Relaxed structures: Fm-3m HoTe(100) on Fm-3m SrS(100)

1 cell of HoTe(100) on 1 of SrS(100), with [01-1] along [011]; the film is strained by −1.1% and −1.1% in the plane and +0.4% along its normal. The learned potential PET-MAD placed the film on the substrate, for up to three pairs of terminations. DFT then relaxed up to 6 Å on each side of the interface, with the rest of the substrate held and the rest of the film rigid, and the same atoms of each slab alone.

The interface (4 Ho, 6 S, 6 Sr and 4 Te atoms), relaxed in r2SCAN+rVV10:
20
Lattice="4.2603 0 0 0 4.2603 0 0 0 40.96" pbc="T T F"
S 0.004 0.003 6.503
Sr 2.134 2.133 6.549
Sr 0.005 0.004 9.491
S 2.133 2.134 9.507
S 0 0 12.513
Sr 2.13 2.13 12.513
Sr 0 0 15.526
S 2.13 2.13 15.526
Sr 2.128 2.128 18.549
S 4.258 4.258 18.522
Sr 4.256 4.257 21.471
S 2.126 2.126 21.632
Ho 2.124 2.126 24.47
Te 4.255 4.256 24.605
Ho 4.255 4.255 27.563
Te 2.125 2.125 27.682
Te 4.254 4.255 30.559
Ho 2.123 2.122 31.23
Ho 4.253 4.256 33.561
Te 2.123 2.127 34.337

The strained slab of Fm-3m HoTe(100) alone (4 Ho and 4 Te atoms), relaxed in r2SCAN+rVV10:
8
Lattice="4.2603 0 0 0 4.2603 0 0 0 24" pbc="T T F"
Te 4.253 4.259 7.004
Ho 2.123 2.129 7.769
Ho 4.253 4.259 10.095
Te 2.123 2.129 10.754
Te 4.254 4.258 13.316
Ho 2.124 2.125 13.987
Ho 4.253 4.259 16.319
Te 2.123 2.129 17.095
